Relaxed structures: Fm-3m Pt(111) on Pm-3m TbHg(100)

12 cells of Pt(111) on 6 of TbHg(100), with [10-1] along [012]; the film is strained by +4.4% and −2.5% in the plane and −1.1% along its normal. The learned potential PET-MAD placed the film on the substrate, for up to three pairs of terminations. DFT then relaxed up to 6 Å on each side of the interface, with the rest of the substrate held and the rest of the film rigid, and the same atoms of each slab alone.

The interface (Hg24Pt72Tb24), relaxed in r2SCAN+rVV10:
120
Lattice="3.6946 7.3893 0 -7.3893 7.3893 0 0 0 40.32" pbc="T T F"
Hg -1.849 5.535 6.998
Hg 1.845 5.535 6.998
Hg -5.544 9.229 6.998
Hg -1.849 9.229 6.998
Hg 1.845 9.229 6.998
Hg -1.849 12.924 6.998
Tb -0.001 3.689 8.649
Tb -3.696 7.384 8.649
Tb -0.001 7.384 8.649
Tb -3.696 11.079 8.649
Tb -0.001 11.079 8.649
Tb -3.696 14.773 8.649
Hg -1.845 1.853 10.529
Hg -5.54 5.548 10.529
Hg -1.845 5.548 10.529
Hg 1.849 5.548 10.529
Hg -5.54 9.242 10.529
Hg -1.845 9.242 10.529
Tb 0 0 12.375
Tb -3.695 3.695 12.375
Tb 0 3.695 12.375
Tb -3.695 7.389 12.375
Tb 0 7.389 12.375
Tb -3.695 11.084 12.375
Hg -1.847 1.847 14.223
Hg -5.542 5.542 14.223
Hg -1.847 5.542 14.223
Hg 1.847 5.542 14.223
Hg -5.542 9.237 14.223
Hg -1.847 9.237 14.223
Tb -7.372 7.391 16.046
Tb 0.017 7.388 16.047
Tb -0.037 11.108 16.047
Tb 0 3.688 16.067
Tb -3.681 7.388 16.065
Tb -3.712 11.086 16.054
Hg -1.849 1.854 17.753
Hg -1.839 5.538 17.79
Hg -5.558 5.626 17.845
Hg 1.859 5.575 17.784
Hg -5.546 9.178 17.841
Hg -1.85 9.212 17.77
Tb -3.643 3.653 19.724
Tb -3.613 11.057 19.73
Tb 0.168 3.712 19.799
Tb -3.735 7.412 19.915
Tb -0.12 7.41 19.853
Tb 3.464 7.519 19.891
Pt -5.817 9.335 21.495
Pt -1.261 2.379 21.766
Pt -1.887 11.959 21.782
Pt -4.822 12.074 21.869
Pt -2.801 4.777 21.974
Pt -1.677 7.22 22.049
Pt -3.124 9.517 21.974
Pt -0.321 9.577 21.993
Pt -0.105 5.021 22.076
Pt 1.41 7.239 22.05
Pt -4.39 7.004 22.413
Pt -3.3 14.359 22.356
Pt 0.148 3.123 24.133
Pt -4.544 10.452 24.181
Pt -2.597 3.037 24.276
Pt 1.397 5.587 24.344
Pt -1.745 10.361 24.287
Pt -4.155 5.342 24.436
Pt -1.422 5.539 24.409
Pt -0.166 7.985 24.365
Pt -5.759 8.095 24.445
Pt 2.603 8.089 24.377
Pt -3.214 12.743 24.411
Pt -2.968 7.954 24.473
Pt 1.537 3.88 26.51
Pt 0.281 1.462 26.607
Pt -1.229 3.853 26.556
Pt -5.554 6.342 26.594
Pt -2.793 6.305 26.639
Pt 0.006 6.327 26.617
Pt 2.783 6.348 26.585
Pt -4.345 8.835 26.615
Pt -1.553 8.777 26.608
Pt 1.219 8.8 26.596
Pt -3.077 11.226 26.595
Pt -0.316 11.203 26.602
Pt -1.063 2.221 28.805
Pt -2.603 4.684 28.805
Pt 0.168 4.684 28.805
Pt -6.913 7.147 28.805
Pt -4.142 7.147 28.805
Pt -1.371 7.147 28.805
Pt 1.4 7.147 28.805
Pt -5.682 9.61 28.805
Pt -2.911 9.61 28.805
Pt -0.14 9.61 28.805
Pt -4.45 12.073 28.805
Pt -1.679 12.073 28.805
Pt -2.445 3.073 31.021
Pt 0.326 3.073 31.021
Pt -3.985 5.536 31.021
Pt -1.214 5.536 31.021
Pt 1.557 5.536 31.021
Pt -5.524 7.999 31.021
Pt -2.753 7.999 31.021
Pt 0.018 7.999 31.021
Pt 2.789 7.999 31.021
Pt -4.292 10.462 31.021
Pt -1.521 10.462 31.021
Pt -3.061 12.925 31.021
Pt 0.497 1.471 33.273
Pt -3.814 3.934 33.273
Pt -1.043 3.934 33.273
Pt 1.728 3.934 33.273
Pt -5.353 6.397 33.273
Pt -2.582 6.397 33.273
Pt 0.189 6.397 33.273
Pt 2.96 6.397 33.273
Pt -4.122 8.86 33.273
Pt -1.351 8.86 33.273
Pt 1.42 8.86 33.273
Pt -2.89 11.323 33.273

The strained slab of Fm-3m Pt(111) alone (Pt72), relaxed in r2SCAN+rVV10:
72
Lattice="3.6946 7.3893 0 -7.3893 7.3893 0 0 0 25.6" pbc="T T F"
Pt -1.321 2.247 7.253
Pt -2.861 4.711 7.254
Pt -0.089 4.71 7.253
Pt -7.171 7.177 7.253
Pt -4.4 7.177 7.253
Pt -1.629 7.174 7.254
Pt 1.142 7.173 7.253
Pt -5.939 9.64 7.253
Pt -3.169 9.64 7.253
Pt -0.397 9.637 7.254
Pt -4.708 12.103 7.253
Pt -1.937 12.103 7.253
Pt -2.665 3.076 9.508
Pt 0.106 3.076 9.508
Pt -4.204 5.542 9.507
Pt -1.433 5.539 9.508
Pt 1.337 5.539 9.508
Pt -5.744 8.004 9.507
Pt -2.972 8.005 9.507
Pt -0.202 8.003 9.508
Pt 2.569 8.002 9.508
Pt -4.512 10.467 9.507
Pt -1.741 10.468 9.507
Pt -3.281 12.93 9.507
Pt 0.275 1.428 11.71
Pt -1.264 3.892 11.709
Pt 1.507 3.891 11.71
Pt -5.574 6.355 11.709
Pt -2.803 6.356 11.709
Pt -0.033 6.355 11.709
Pt 2.738 6.354 11.71
Pt -4.343 8.818 11.709
Pt -1.572 8.819 11.709
Pt 1.199 8.818 11.709
Pt -3.111 11.281 11.709
Pt -0.34 11.282 11.709
Pt -1.101 2.251 13.911
Pt -2.64 4.714 13.911
Pt 0.131 4.714 13.911
Pt -6.95 7.177 13.911
Pt -4.179 7.177 13.911
Pt -1.408 7.177 13.911
Pt 1.363 7.177 13.911
Pt -5.719 9.64 13.911
Pt -2.948 9.64 13.911
Pt -0.177 9.64 13.911
Pt -4.487 12.103 13.911
Pt -1.716 12.103 13.911
Pt -2.482 3.103 16.128
Pt 0.289 3.103 16.128
Pt -4.021 5.566 16.128
Pt -1.25 5.566 16.128
Pt 1.52 5.566 16.128
Pt -5.561 8.029 16.128
Pt -2.79 8.029 16.128
Pt -0.019 8.029 16.128
Pt 2.752 8.029 16.128
Pt -4.329 10.492 16.128
Pt -1.558 10.492 16.128
Pt -3.098 12.955 16.128
Pt 0.46 1.5 18.38
Pt -3.851 3.964 18.38
Pt -1.08 3.963 18.38
Pt 1.691 3.963 18.38
Pt -5.39 6.427 18.38
Pt -2.619 6.427 18.38
Pt 0.152 6.427 18.38
Pt 2.923 6.427 18.38
Pt -4.159 8.89 18.38
Pt -1.388 8.89 18.38
Pt 1.383 8.89 18.38
Pt -2.927 11.353 18.38
